Relaxed point defects in Ga4GeSb2Te (I-4)

Each is one defect in a periodic cell, named by the atoms that it adds and removes. Nearby atoms may have rearranged, and its site needn't be the most stable one. Unless it was free, the lattice is the bulk crystal's, which may come from another functional.

One Ga vacancy (Ga23Ge6Sb12Te6, charge -3), loosely relaxed in r2SCAN:
47
Lattice="3.0261 -9.0782 -6.0398 3.0261 9.0782 -6.0398 9.0782 -3.0261 6.0398" pbc="T T T"
Sb 6.051 -3.013 -9.064
Ga 7.671 -1.62 -7.462
Ga 4.549 1.729 -7.518
Ga 4.557 -4.432 -7.364
Sb 6.038 0.001 -6.074
Ge 3.038 3.015 -6.062
Ge 9.068 -3.043 -6.045
Sb 5.847 -6.194 -5.859
Ge 3.277 -8.736 -5.746
Ga 7.623 -4.555 -4.758
Ga 13.864 -4.394 -4.755
Ga 10.463 -1.575 -4.654
Ga 4.389 -1.548 -4.655
Ga 7.685 1.56 -4.682
Ga 4.407 4.508 -4.665
Sb 3.173 -6.267 -3.273
Te 6.014 -9.074 -3.066
Sb 9.048 -6.051 -3.038
Te 6.038 -3.047 -3.036
Te 12.107 -3.039 -3.027
Sb 3.011 -0.014 -2.975
Sb 9.06 -0.004 -3.023
Te 6.048 3.016 -3.025
Ga 4.463 -4.761 -1.482
Ga 7.478 -7.52 -1.429
Ga 10.628 -4.672 -1.395
Ga 7.473 -1.388 -1.384
Ga 10.636 1.394 -1.388
Ga 7.526 4.662 -1.391
Ga 10.713 -10.8 -1.287
Ga 4.504 1.465 -1.307
Ga 1.348 -1.291 -1.236
Ge 6.025 -6.062 -0.075
Sb 9.081 -9.084 -0.011
Ge 12.09 -6.063 -0.006
Sb 3.035 -3.032 -0.023
Sb 9.063 -3.027 0.005
Ge 6.013 0.009 -0.002
Sb 9.097 3.041 0.019
Ga 10.757 -7.569 1.436
Ga 7.399 -4.625 1.366
Ga 4.645 -1.461 1.443
Ga 10.736 -1.467 1.405
Ga 7.436 1.457 1.391
Te 9.074 -6.038 3.019
Sb 6.091 -3.029 3.034
Te 9.088 0.009 3.027

One Ga vacancy (Ga23Ge6Sb12Te6, charge -2, atomic moments summing to 0.6 μB), loosely relaxed in r2SCAN:
47
Lattice="3.0261 -9.0782 -6.0398 3.0261 9.0782 -6.0398 9.0782 -3.0261 6.0398" pbc="T T T"
Sb 6.048 -3.016 -9.06
Te 9.028 0.015 -9.09
Ga 7.672 -1.63 -7.467
Ga 4.555 1.702 -7.526
Ga 4.567 -4.436 -7.364
Sb 6.037 -0.007 -6.064
Ge 3.047 3.018 -6.066
Ge 9.072 -3.045 -6.04
Sb 5.828 -6.198 -5.828
Ge 3.265 -8.735 -5.71
Ga 7.624 -4.559 -4.77
Ga 13.842 -4.4 -4.741
Ga 4.391 -1.553 -4.65
Ga 10.466 -1.582 -4.655
Ga 7.679 1.558 -4.678
Ga 4.41 4.496 -4.657
Sb 3.15 -6.257 -3.284
Sb 9.046 -6.051 -3.04
Te 6.044 -3.045 -3.037
Te 12.097 -3.046 -3.018
Sb 3.015 0.002 -2.973
Sb 9.063 -0.005 -3.027
Te 6.043 3.014 -3.011
Ga 4.494 -4.765 -1.504
Ga 7.479 -7.509 -1.435
Ga 10.615 -4.673 -1.401
Ga 7.473 -1.38 -1.392
Ga 10.637 1.387 -1.398
Ga 7.529 4.662 -1.396
Ga 10.724 -10.804 -1.305
Ga 4.498 1.472 -1.303
Ga 1.375 -1.274 -1.245
Ge 6.029 -6.063 -0.053
Sb 9.073 -9.093 -0.019
Ge 12.093 -6.052 -0.01
Sb 3.031 -3.042 -0.016
Sb 9.06 -3.02 0.003
Ge 6.012 0.017 0.006
Sb 9.097 3.036 0.019
Ga 10.738 -7.555 1.389
Ga 7.409 -4.618 1.363
Ga 4.644 -1.456 1.432
Ga 10.738 -1.463 1.394
Ga 7.442 1.456 1.392
Te 9.084 -6.039 3.034
Sb 6.089 -3.029 3.035
Te 9.097 0.013 3.027

One interstitial Te atom (Ga24Ge6Sb12Te7, charge -2), loosely relaxed in r2SCAN:
49
Lattice="3.0261 -9.0782 -6.0398 3.0261 9.0782 -6.0398 9.0782 -3.0261 6.0398" pbc="T T T"
Te 8.988 0.027 -9.075
Sb 6.09 -3.151 -8.99
Ga 4.627 1.655 -7.566
Ga 7.657 -1.648 -7.43
Ga 4.779 -4.28 -7.012
Ge 3.124 3.007 -6.23
Ge 9.156 -3.017 -6.063
Sb 6.059 -0.006 -6.066
Sb 12.027 0.045 -5.985
Ge 3.159 -2.947 -5.898
Sb 6.372 -5.965 -5.819
Ga 4.235 -7.423 -5.126
Ga 7.718 1.577 -4.723
Ga 4.406 4.473 -4.737
Ga 13.706 -4.717 -4.553
Ga 10.425 -1.526 -4.612
Ga 4.429 -1.441 -4.512
Ga 7.95 -4.399 -4.445
Sb 3.084 -6.013 -3.183
Te 12.149 -3.057 -3.067
Sb 2.861 0.126 -3.124
Te 6.093 3.083 -3.12
Sb 9.217 -6.197 -3.027
Te 6.122 -2.945 -3.016
Sb 9.039 0.023 -3.003
Te 12.605 -9.48 -1.636
Ga 4.387 1.583 -1.615
Ga 10.882 -4.906 -1.505
Ga 4.6 -4.615 -1.494
Ga 10.667 1.406 -1.455
Ga 7.608 4.797 -1.53
Ga 7.469 -7.473 -1.438
Ga 1.378 -1.348 -1.438
Ga 10.43 -10.846 -1.172
Ga 7.623 -1.211 -1.112
Sb 9.175 -3.311 -0.382
Ge 5.694 0.069 -0.339
Ge 6.043 -6.012 -0.084
Sb 2.982 -2.999 -0.1
Sb 9.042 3.054 -0.138
Ge 11.95 5.831 0.089
Ga 10.798 -1.666 0.898
Ga 7.107 1.616 0.926
Ga 10.711 -7.457 1.345
Ga 7.474 -4.532 1.25
Ga 4.537 -1.324 1.3
Te 8.493 -0.539 1.412
Sb 6.079 -2.87 2.836
Te 9.039 -6.008 2.937

One interstitial Te atom (Ga24Ge6Sb12Te7, charge -1, atomic moments summing to 0.5 μB), loosely relaxed in r2SCAN:
49
Lattice="3.0261 -9.0782 -6.0398 3.0261 9.0782 -6.0398 9.0782 -3.0261 6.0398" pbc="T T T"
Sb 6.064 -3.157 -8.989
Te 9.054 -0.013 -9.047
Ga 4.595 1.668 -7.555
Ga 7.609 -1.67 -7.416
Ga 4.667 -4.307 -7.069
Ge 9.128 -3.029 -6.074
Sb 6.049 0.007 -6.076
Sb 12.022 0.059 -5.964
Sb 6.252 -6.017 -5.879
Ge 15.06 -3.159 -5.919
Ge 3.097 -2.934 -5.933
Ga 4.444 -7.626 -4.746
Ga 7.712 1.577 -4.724
Ga 4.407 4.479 -4.722
Ga 13.75 -4.652 -4.554
Ga 4.421 -1.456 -4.559
Ga 10.403 -1.538 -4.624
Ga 7.88 -4.452 -4.523
Sb 2.862 0.112 -3.165
Sb 9.194 -6.185 -3.065
Sb 3.101 -6.014 -3.132
Te 6.09 -2.985 -3.054
Te 12.138 -3.035 -3.074
Te 6.089 3.083 -3.115
Sb 9.038 0.029 -3.016
Ga 4.4 1.533 -1.627
Ga 10.823 -4.857 -1.536
Ga 10.653 1.424 -1.451
Ga 7.594 4.806 -1.536
Ga 7.495 -7.427 -1.419
Ga 4.589 -4.612 -1.438
Ga 1.412 -1.319 -1.419
Ga 7.521 -1.319 -1.3
Ga 10.489 -10.794 -1.109
Sb 9.117 -3.278 -0.375
Ge 5.762 0.075 -0.315
Ge 12.189 0.013 -0.187
Ge 6.05 -6.001 -0.055
Sb 2.991 -2.982 -0.068
Sb 9.08 3.113 -0.141
Ga 10.78 -1.648 0.855
Ga 7.165 1.663 0.911
Ga 7.477 -4.533 1.298
Ga 4.614 -1.36 1.296
Ga 10.726 -7.467 1.357
Te 8.467 -0.511 1.466
Sb 6.124 -2.862 2.897
Te 9.074 -6.001 2.965
Te 9.607 -0.425 4.138

One interstitial Sb atom (Ga24Ge6Sb13Te6, charge +1), loosely relaxed in r2SCAN:
49
Lattice="3.0261 -9.0782 -6.0398 3.0261 9.0782 -6.0398 9.0782 -3.0261 6.0398" pbc="T T T"
Sb 5.956 -2.925 -8.993
Sb 6.04 3.047 -9.019
Ga 7.695 -1.653 -7.431
Ga 4.383 1.697 -7.417
Ga 4.462 -4.38 -7.349
Sb 5.837 -0.149 -6.12
Sb 6.006 -6.012 -5.955
Ge 15.096 -3.017 -5.98
Sb 6.024 6.072 -5.988
Ge 9.098 -2.962 -5.936
Sb 12.093 -0.045 -5.938
Ga 8.719 0.405 -5.683
Sb 6.649 2.492 -5.352
Ga 4.371 -7.599 -4.612
Ga 7.657 -4.43 -4.613
Ga 13.676 -4.425 -4.586
Ga 4.262 4.601 -4.585
Ga 4.273 -1.568 -4.494
Ga 10.404 -1.523 -4.419
Te 6.07 -9.048 -3.026
Sb 9.102 -5.965 -3.003
Te 12.051 -3.039 -2.953
Te 6.068 -2.919 -2.991
Sb 9.055 6.087 -2.951
Sb 2.96 0.059 -2.914
Sb 8.961 0.119 -2.935
Te 12.08 3.026 -2.939
Te 5.824 3.224 -2.718
Ga 7.632 -7.477 -1.416
Ga 4.593 -4.54 -1.449
Ga 10.643 -10.701 -1.324
Ga 10.616 -4.647 -1.286
Ga 1.423 -1.368 -1.305
Ga 7.532 -1.345 -1.279
Ga 10.596 1.394 -1.329
Ga 4.522 1.363 -1.227
Ga 7.551 4.744 -1.247
Ge 6.17 -5.938 -0.122
Ge 12.06 -6.054 0.072
Sb 9.044 -3.029 0.089
Ge 6.054 0.017 0.087
Ge 12.036 0.027 0.071
Sb 9.082 3.05 0.052
Ga 4.662 -1.462 1.42
Ga 7.433 1.513 1.439
Ga 10.667 -7.506 1.453
Ga 7.417 -4.578 1.525
Ga 10.657 -1.428 1.473
Te 9.042 0.055 3.098

One interstitial Sb atom (Ga24Ge6Sb13Te6, charge +3), relaxed in r2SCAN:
49
Lattice="3.0261 -9.0782 -6.0398 3.0261 9.0782 -6.0398 9.0782 -3.0261 6.0398" pbc="T T T"
Te 9.02 -0.012 -9.062
Sb 6.031 2.997 -9.084
Sb 6.069 -3.05 -9.032
Ga 4.52 -4.408 -7.392
Ga 7.588 -1.668 -7.373
Ga 4.495 1.63 -7.414
Sb 5.949 5.93 -6.155
Sb 6.041 -6.084 -6.045
Ge 3.076 -3.028 -6.038
Ge 9.063 -3.044 -6.025
Sb 6.056 0.004 -6.042
Sb 12.079 -0.007 -5.971
Ge 3.043 3.021 -6.044
Ge 8.972 3.104 -5.966
Ge 3.12 8.959 -5.969
Ga 4.399 -7.593 -4.666
Ga 7.63 -4.486 -4.693
Ga 4.456 -1.58 -4.651
Ga 13.771 -4.498 -4.566
Ga 10.414 -1.618 -4.609
Ga 7.661 1.546 -4.627
Ga 4.383 4.447 -4.604
Sb 9.1 -9.071 -3.065
Sb 9.082 5.978 -3.053
Sb 9.1 -5.972 -3.035
Te 6.072 -3.038 -3.012
Te 12.121 -3.024 -3.024
Sb 3.069 -0.034 -3.029
Sb 9.094 0.02 -3.024
Te 6.051 3.015 -3.009
Ga 4.579 -4.687 -1.459
Ga 1.459 -1.415 -1.46
Ga 10.728 -4.666 -1.37
Ga 7.595 -1.443 -1.406
Ga 4.571 1.403 -1.395
Ga 10.71 1.362 -1.429
Ga 7.463 4.673 -1.386
Ga 10.712 -10.859 -1.259
Ga 7.418 -7.324 -1.285
Ge 6.104 -0.001 -0.079
Sb 9.227 3.136 -0.133
Sb 9.132 -3.058 -0.023
Ga 4.583 -1.626 1.161
Ga 7.57 1.642 1.174
Ga 7.509 -4.608 1.337
Ga 10.77 -7.492 1.372
Ga 10.786 -1.523 1.352
Te 9.094 -6.074 2.965
Te 9.174 -0.041 3.013

One interstitial Sb atom (Ga24Ge6Sb13Te6, charge -1), loosely relaxed in r2SCAN:
49
Lattice="3.0261 -9.0782 -6.0398 3.0261 9.0782 -6.0398 9.0782 -3.0261 6.0398" pbc="T T T"
Sb 5.992 -2.993 -9.116
Sb 5.95 3.032 -8.98
Ga 7.614 -1.702 -7.462
Ga 4.431 -4.358 -7.413
Ga 4.434 1.628 -7.352
Sb 6.041 -0.074 -6.107
Ge 9.105 -2.988 -5.998
Sb 5.817 -6.03 -5.868
Ga 7.986 1.271 -5.03
Ga 4.322 4.499 -4.788
Ga 7.645 -4.474 -4.688
Ga 10.621 -1.648 -4.682
Ga 13.745 -4.421 -4.611
Ga 4.388 -1.543 -4.637
Ga 4.264 -7.632 -4.524
Sb 9.135 -6.024 -3.125
Sb 9.256 -0.174 -3.102
Te 6.043 -9.088 -3.042
Te 12.138 -3.053 -2.997
Te 6.025 -3.021 -3.031
Sb 2.992 0.034 -3.03
Te 12.088 3.022 -3.035
Te 7.386 2.191 -2.745
Sb 5.167 3.785 -2.48
Ga 7.628 -7.448 -1.53
Ga 10.675 -10.728 -1.43
Ga 4.587 -4.686 -1.391
Ga 10.566 -4.63 -1.373
Ga 1.483 -1.391 -1.397
Ga 7.478 -1.316 -1.447
Ga 10.616 1.388 -1.422
Ga 4.357 1.533 -1.325
Ga 7.551 4.74 -1.333
Ge 6.17 -6.09 -0.171
Sb 9.127 -9.088 -0.054
Ge 5.981 0.115 -0.113
Ge 12.053 -5.998 0.002
Sb 3.042 -3.03 -0.015
Sb 8.993 -2.991 -0.004
Ge 12.01 -0.012 -0.026
Sb 9.17 3.096 0.025
Ga 4.698 -1.415 1.343
Ga 7.469 1.503 1.278
Ga 10.708 -7.507 1.385
Ga 7.394 -4.63 1.37
Ga 10.661 -1.453 1.393
Sb 6.047 -3.018 2.988
Te 9.051 0.035 2.992
Ge 9.083 -3.031 6.027

One interstitial Sb atom (Ga24Ge6Sb13Te6, charge -3), loosely relaxed in r2SCAN:
49
Lattice="3.0261 -9.0782 -6.0398 3.0261 9.0782 -6.0398 9.0782 -3.0261 6.0398" pbc="T T T"
Sb 6.036 -3.128 -8.953
Te 9.068 0.006 -9.039
Ga 4.631 1.676 -7.566
Ga 7.634 -1.662 -7.41
Ga 4.661 -4.3 -6.97
Ge 9.19 -3.011 -6.093
Sb 6.069 0.011 -6.067
Ge 3.114 2.88 -6.13
Sb 5.954 6.07 -6.09
Sb 12.076 0.092 -5.962
Sb 6.287 -5.941 -5.839
Ge 3.145 -2.931 -5.824
Ga 4.478 -7.607 -4.783
Ga 7.719 1.599 -4.722
Ga 4.348 4.435 -4.676
Ga 13.769 -4.625 -4.604
Ga 10.444 -1.503 -4.628
Ga 7.999 -4.454 -4.475
Ga 4.483 -1.437 -4.493
Sb 3.112 -6.004 -3.152
Te 12.179 -3.042 -3.078
Sb 2.863 0.069 -3.136
Te 6.115 3.134 -3.102
Sb 9.249 -6.227 -3.013
Te 6.124 -2.992 -3.019
Sb 8.979 -0.009 -3.045
Te 11.989 3.023 -2.986
Ga 4.301 1.671 -1.666
Ga 7.721 4.928 -1.607
Ga 10.972 -4.933 -1.51
Ga 1.376 -1.371 -1.461
Ga 7.489 -7.395 -1.375
Ga 4.577 -4.603 -1.431
Ga 7.455 -1.277 -1.268
Ga 10.629 -10.642 -1.218
Ga 10.15 0.93 -0.859
Sb 9.125 -3.399 -0.593
Ge 5.63 0.148 -0.448
Sb 8.964 3.141 -0.076
Ge 6.044 -5.959 -0.021
Ge 12.05 5.964 0.05
Ga 10.764 -1.901 0.834
Ga 7.034 1.598 0.937
Sb 8.497 -0.565 1.143
Ga 4.588 -1.312 1.212
Ga 7.604 -4.535 1.259
Ga 10.671 -7.375 1.455
Sb 6.277 -2.724 2.761
Te 9.641 -0.234 3.872

One interstitial Sb atom (Ga24Ge6Sb13Te6, charge +2, atomic moments summing to 0.5 μB), relaxed in r2SCAN:
49
Lattice="3.0261 -9.0782 -6.0398 3.0261 9.0782 -6.0398 9.0782 -3.0261 6.0398" pbc="T T T"
Sb 6.067 -3.036 -9.063
Te 8.862 -0.003 -9.093
Ga 4.594 -4.425 -7.404
Ga 7.548 -1.656 -7.392
Ga 4.512 1.629 -7.439
Sb 5.955 5.973 -6.152
Ge 3.119 -3.053 -6.05
Ge 3.069 3.019 -6.083
Sb 6.071 -6.096 -6.012
Ge 9.037 -3.042 -6.048
Sb 6.035 -0.004 -6.026
Sb 12.05 0.002 -5.951
Ge 8.98 3.087 -6.006
Ge 3.067 9.013 -6.014
Ga 4.333 -7.565 -4.687
Ga 7.676 -4.513 -4.662
Ga 13.76 -4.487 -4.61
Ga 4.457 -1.599 -4.623
Ga 10.392 -1.627 -4.616
Ga 7.662 1.552 -4.638
Ga 4.389 4.46 -4.637
Sb 2.986 -6.048 -3.06
Sb 9.037 5.966 -3.083
Sb 9.079 -9.126 -2.972
Sb 9.143 -6.004 -3.014
Te 6.098 -3.049 -3.001
Te 12.115 -3.029 -3.031
Sb 3.092 -0.042 -3.011
Sb 9.083 0.016 -3.022
Te 6.04 3.016 -3.017
Ga 4.564 -4.673 -1.454
Ga 1.443 -1.385 -1.45
Ga 10.721 -10.801 -1.36
Ga 7.376 -7.383 -1.355
Ga 7.596 -1.442 -1.378
Ga 4.6 1.384 -1.368
Ga 10.703 1.371 -1.432
Ga 7.463 4.657 -1.374
Ga 10.74 -4.678 -1.342
Sb 9.192 3.094 -0.105
Sb 9.165 -3.042 0.005
Ge 6.127 -0.005 -0.031
Ga 4.525 -1.55 1.225
Ga 7.493 -4.597 1.31
Ga 7.636 1.535 1.296
Ga 10.753 -7.47 1.359
Ga 10.865 -1.51 1.362
Te 9.08 -6.045 2.96
Te 9.334 -0.03 2.998

One interstitial Sb atom (Ga24Ge6Sb13Te6, charge -2, atomic moments summing to 0.5 μB), relaxed in r2SCAN:
49
Lattice="3.0261 -9.0782 -6.0398 3.0261 9.0782 -6.0398 9.0782 -3.0261 6.0398" pbc="T T T"
Te 9.069 0.004 -9.053
Sb 6.046 -3.101 -8.981
Ga 4.622 1.689 -7.535
Ga 7.627 -1.653 -7.412
Ga 4.645 -4.31 -7.072
Ge 9.173 -3.002 -6.096
Sb 6.075 0.02 -6.062
Ge 3.121 2.928 -6.112
Ge 15.096 -3.114 -5.981
Sb 6.252 -6 -5.908
Ge 3.092 -2.95 -5.917
Ga 4.467 -7.616 -4.74
Ga 10.46 -1.5 -4.654
Ga 7.712 1.605 -4.692
Ga 4.376 4.464 -4.671
Ga 13.759 -4.586 -4.593
Ga 7.918 -4.461 -4.554
Ga 4.467 -1.49 -4.575
Sb 3.105 -5.997 -3.134
Te 6.096 -3.024 -3.067
Te 12.163 -3.012 -3.066
Sb 2.898 -0.005 -3.137
Te 6.111 3.131 -3.086
Sb 9.161 -6.175 -3.022
Sb 9.023 0 -3.036
Te 12 3 -2.981
Ga 4.376 1.561 -1.669
Ga 10.872 -4.869 -1.55
Ga 7.693 4.932 -1.598
Ga 7.476 -7.413 -1.37
Ga 4.585 -4.615 -1.417
Ga 1.378 -1.394 -1.45
Ga 7.49 -1.354 -1.364
Ga 10.633 -10.68 -1.22
Ga 10.142 0.949 -0.822
Sb 9.119 -3.324 -0.437
Ge 5.751 0.108 -0.382
Sb 8.981 3.187 -0.086
Sb 9.068 -8.993 0.048
Ge 6.046 -5.976 -0.01
Sb 2.963 -3 -0.045
Ga 10.804 -1.828 0.909
Ga 7.052 1.704 0.95
Ga 4.617 -1.324 1.236
Sb 8.49 -0.444 1.227
Ga 7.568 -4.565 1.312
Ga 10.676 -7.384 1.439
Sb 6.249 -2.754 2.793
Te 9.685 -0.326 3.818

One interstitial Ge atom (Ga24Ge7Sb12Te6, charge +2), relaxed in r2SCAN:
49
Lattice="3.0261 -9.0782 -6.0398 3.0261 9.0782 -6.0398 9.0782 -3.0261 6.0398" pbc="T T T"
Sb 6.072 -3.048 -9.05
Te 9.051 -0.013 -9.073
Sb 6.042 3.003 -9.078
Ga 4.514 -4.417 -7.412
Ga 7.605 -1.66 -7.398
Ga 4.493 1.627 -7.42
Sb 6.003 5.983 -6.111
Sb 6.049 -6.079 -6.049
Ge 3.064 -3.035 -6.049
Ge 9.069 -3.048 -6.039
Sb 6.061 -0.001 -6.046
Sb 12.089 -0.015 -6.004
Ge 3.04 3.023 -6.05
Ge 9.012 3.077 -6.001
Ge 3.097 8.99 -5.995
Ga 4.407 -7.601 -4.665
Ga 7.663 -4.503 -4.682
Ga 4.438 -1.578 -4.66
Ga 13.767 -4.507 -4.605
Ga 10.426 -1.612 -4.626
Ga 7.678 1.551 -4.641
Ga 4.401 4.462 -4.633
Ge 9.103 -9.08 -2.997
Sb 9.102 -6.019 -3.027
Te 6.07 -3.041 -3.032
Te 12.121 -3.035 -3.031
Sb 3.063 -0.023 -3.029
Sb 9.093 0.009 -3.028
Te 6.055 3.015 -3.023
Sb 9.079 6.011 -3.045
Ga 4.586 -4.674 -1.439
Ga 10.7 -4.669 -1.373
Ga 1.468 -1.412 -1.44
Ga 7.562 -1.427 -1.409
Ga 4.589 1.393 -1.392
Ga 10.69 1.372 -1.421
Ga 7.482 4.663 -1.391
Ga 10.696 -10.829 -1.31
Ga 7.445 -7.371 -1.328
Sb 9.173 3.086 -0.088
Sb 9.115 -3.046 -0.02
Ge 6.097 -0.003 -0.048
Ga 4.624 -1.552 1.244
Ga 7.53 1.566 1.252
Ga 10.758 -7.503 1.373
Ga 7.482 -4.595 1.351
Ga 10.769 -1.504 1.363
Te 9.091 -6.065 2.975
Te 9.13 -0.033 3.006

One interstitial Ge atom (Ga24Ge7Sb12Te6, charge -2), loosely relaxed in r2SCAN:
49
Lattice="3.0261 -9.0782 -6.0398 3.0261 9.0782 -6.0398 9.0782 -3.0261 6.0398" pbc="T T T"
Sb 6.042 -3.083 -9.139
Te 9.066 -0.015 -9.08
Sb 5.953 3.03 -8.978
Ga 7.567 -1.699 -7.47
Ga 4.44 -4.348 -7.414
Ga 4.392 1.645 -7.355
Sb 6.021 -0.055 -6.133
Sb 6.067 6.026 -6.018
Ge 3.029 9.047 -6.035
Sb 5.833 -6.021 -5.887
Ge 9.057 -2.896 -5.94
Ga 8.021 1.209 -5.042
Ga 7.626 -4.441 -4.68
Ga 10.659 -1.652 -4.651
Ga 13.75 -4.531 -4.645
Ga 4.381 -1.506 -4.627
Ga 4.498 4.341 -4.644
Ga 4.274 -7.624 -4.538
Sb 9.134 -6.019 -3.144
Sb 9.313 -0.169 -3.076
Te 12.178 -3.102 -3.011
Te 6.011 -3.001 -3.014
Sb 3.033 0.085 -2.992
Sb 9.015 6.033 -3.026
Te 7.273 2.07 -2.794
Ge 5.287 3.752 -2.467
Ga 7.627 -7.441 -1.539
Ga 10.657 -10.768 -1.421
Ga 4.587 -4.676 -1.379
Ga 10.556 -4.629 -1.373
Ga 1.518 -1.381 -1.377
Ga 7.484 -1.28 -1.446
Ga 10.62 1.428 -1.38
Ga 4.467 1.679 -1.384
Ga 7.289 4.781 -1.398
Ge 6.165 -6.102 -0.162
Sb 9.132 -9.087 -0.061
Ge 5.961 0.136 -0.12
Sb 9.054 3.147 -0.082
Ge 12.061 -5.981 0.004
Sb 8.985 -2.989 0.009
Ge 12.037 0.036 0.024
Ga 4.713 -1.417 1.338
Ga 7.478 1.497 1.26
Ga 10.725 -7.506 1.381
Ga 7.376 -4.634 1.391
Ga 10.677 -1.454 1.397
Te 9.084 -6.041 3.008
Te 9.042 0.023 3.001

One interstitial Ge atom (Ga24Ge7Sb12Te6, charge -4), loosely relaxed in r2SCAN:
49
Lattice="3.0261 -9.0782 -6.0398 3.0261 9.0782 -6.0398 9.0782 -3.0261 6.0398" pbc="T T T"
Sb 6.063 -3.12 -9.303
Te 8.997 0.074 -9.023
Ga 7.232 -1.531 -7.563
Ga 4.451 -4.295 -7.534
Sb 6.033 -5.97 -6.099
Ge 3.111 -2.817 -6.13
Ge 8.791 -2.795 -6.142
Ge 14.979 -3.001 -6.019
Ge 4.454 1.589 -5.988
Sb 5.923 6.027 -5.993
Sb 11.955 0.106 -5.899
Ge 9.012 3.108 -5.936
Sb 6.37 -0.089 -5.571
Ga 4.503 3.897 -5.093
Ga 4.441 -7.614 -4.772
Ga 13.589 -4.6 -4.744
Ga 7.618 -4.366 -4.644
Ga 10.104 -1.424 -4.611
Ga 4.422 -1.514 -4.48
Ga 7.821 1.721 -4.293
Sb 3.138 -5.905 -3.27
Te 11.93 -2.997 -3.295
Sb 8.984 -5.932 -2.986
Te 6.05 -3.02 -2.851
Sb 2.984 0.073 -2.914
Te 6.049 3.153 -2.87
Sb 8.992 6.092 -2.88
Sb 9.151 0.145 -2.719
Ga 13.132 -0.897 -2.204
Ga 11.486 0.773 -1.638
Ga 10.632 -4.518 -1.429
Ga 10.506 -10.56 -1.271
Ga 7.444 -7.325 -1.323
Ga 4.503 -4.643 -1.324
Ga 1.378 -1.328 -1.335
Ga 4.622 1.44 -1.333
Ga 7.521 -1.295 -1.191
Ga 7.408 4.782 -1.086
Sb 8.99 2.902 -0.148
Sb 9.167 -2.928 0.099
Ge 5.977 0.047 0.151
Ge 11.078 0.994 0.758
Ga 11.25 -1.466 1.064
Ga 10.763 -7.301 1.239
Ga 7.411 -4.452 1.444
Ga 4.584 -1.489 1.462
Ga 7.378 1.572 1.505
Te 9.096 -6.004 2.995
Te 8.893 0.072 3.17

One interstitial Ge atom (Ga24Ge7Sb12Te6, charge +1, atomic moments summing to 0.5 μB), relaxed in r2SCAN:
49
Lattice="3.0261 -9.0782 -6.0398 3.0261 9.0782 -6.0398 9.0782 -3.0261 6.0398" pbc="T T T"
Sb 6.064 -3.032 -9.076
Te 8.912 0.009 -9.095
Ga 4.519 1.626 -7.452
Ga 4.585 -4.426 -7.414
Ga 7.572 -1.657 -7.419
Ge 3.097 -3.053 -6.06
Ge 9.045 -3.05 -6.058
Ge 3.076 3.019 -6.089
Sb 6.067 -6.098 -6.016
Sb 6.045 -0.013 -6.037
Sb 12.062 -0.009 -5.988
Ge 9.029 3.056 -6.034
Ga 4.331 -7.588 -4.686
Ga 7.689 -4.523 -4.659
Ga 7.677 1.554 -4.652
Ga 4.406 4.479 -4.658
Ga 13.752 -4.494 -4.645
Ga 4.445 -1.598 -4.635
Ga 10.4 -1.613 -4.636
Sb 3.005 -6.042 -3.055
Sb 9.043 6 -3.062
Sb 9.134 -6.038 -3.017
Te 6.093 -3.05 -3.013
Te 12.114 -3.031 -3.042
Sb 3.087 -0.037 -3.015
Sb 9.083 0.009 -3.022
Te 6.042 3.013 -3.027
Ge 9.077 -9.122 -2.936
Ga 10.691 -10.746 -1.41
Ga 7.431 -7.424 -1.388
Ga 4.574 -4.668 -1.423
Ga 10.711 -4.678 -1.359
Ga 1.444 -1.377 -1.433
Ga 7.573 -1.429 -1.378
Ga 4.611 1.374 -1.366
Ga 10.686 1.376 -1.416
Ga 7.484 4.646 -1.377
Sb 2.98 -3.05 -0.069
Sb 9.14 3.041 -0.056
Sb 9.146 -3.038 0.01
Ge 6.115 -0.012 -0.007
Ge 12.104 6.021 -0.013
Ga 7.47 -4.591 1.34
Ga 4.583 -1.492 1.316
Ga 10.741 -7.488 1.359
Ga 10.855 -1.497 1.363
Ga 7.571 1.467 1.367
Te 9.08 -6.046 2.974
Te 9.295 -0.03 2.998

One interstitial Ge atom (Ga24Ge7Sb12Te6, charge -1, atomic moments summing to 0.6 μB), loosely relaxed in r2SCAN:
49
Lattice="3.0261 -9.0782 -6.0398 3.0261 9.0782 -6.0398 9.0782 -3.0261 6.0398" pbc="T T T"
Sb 5.995 -3.026 -9.125
Te 9.061 -0.012 -9.078
Sb 5.948 3.04 -8.978
Ga 7.573 -1.697 -7.481
Ga 4.431 -4.347 -7.41
Ga 4.418 1.64 -7.342
Ge 9.04 -3.084 -6.098
Sb 6.057 -0.04 -6.096
Sb 6.069 6.028 -6.033
Sb 5.796 -6.041 -5.874
Ga 8.011 1.339 -5.015
Ga 7.622 -4.516 -4.69
Ga 10.56 -1.725 -4.724
Ga 13.746 -4.461 -4.625
Ga 4.389 -1.51 -4.629
Ga 4.461 4.429 -4.623
Ga 4.243 -7.641 -4.525
Sb 9.139 -6.029 -3.117
Sb 9.253 -0.16 -3.122
Te 12.138 -3.057 -3.019
Te 6.039 -3.009 -3.049
Sb 3.033 0.08 -2.993
Te 7.216 2.211 -2.737
Ge 5.151 3.78 -2.392
Ga 7.627 -7.452 -1.521
Ga 10.659 -10.737 -1.419
Ga 4.599 -4.662 -1.409
Ga 10.581 -4.62 -1.382
Ga 1.506 -1.383 -1.379
Ga 7.478 -1.299 -1.449
Ga 10.654 1.376 -1.412
Ga 7.533 4.65 -1.441
Ga 4.426 1.609 -1.296
Ge 6.194 -6.044 -0.182
Ge 5.974 0.103 -0.085
Sb 9.098 -9.11 -0.042
Ge 12.056 -5.987 0.009
Sb 9.029 -2.956 -0.02
Ge 12.07 0.033 0.039
Sb 9.146 3.069 0
Ge 12.099 6.032 -0.013
Ga 4.681 -1.426 1.339
Ga 7.467 1.483 1.295
Ga 10.7 -7.509 1.379
Ga 7.438 -4.592 1.352
Ga 10.692 -1.435 1.403
Te 9.079 -6.033 3.002
Sb 6.046 -3.02 2.971
Te 9.049 0.031 3.009
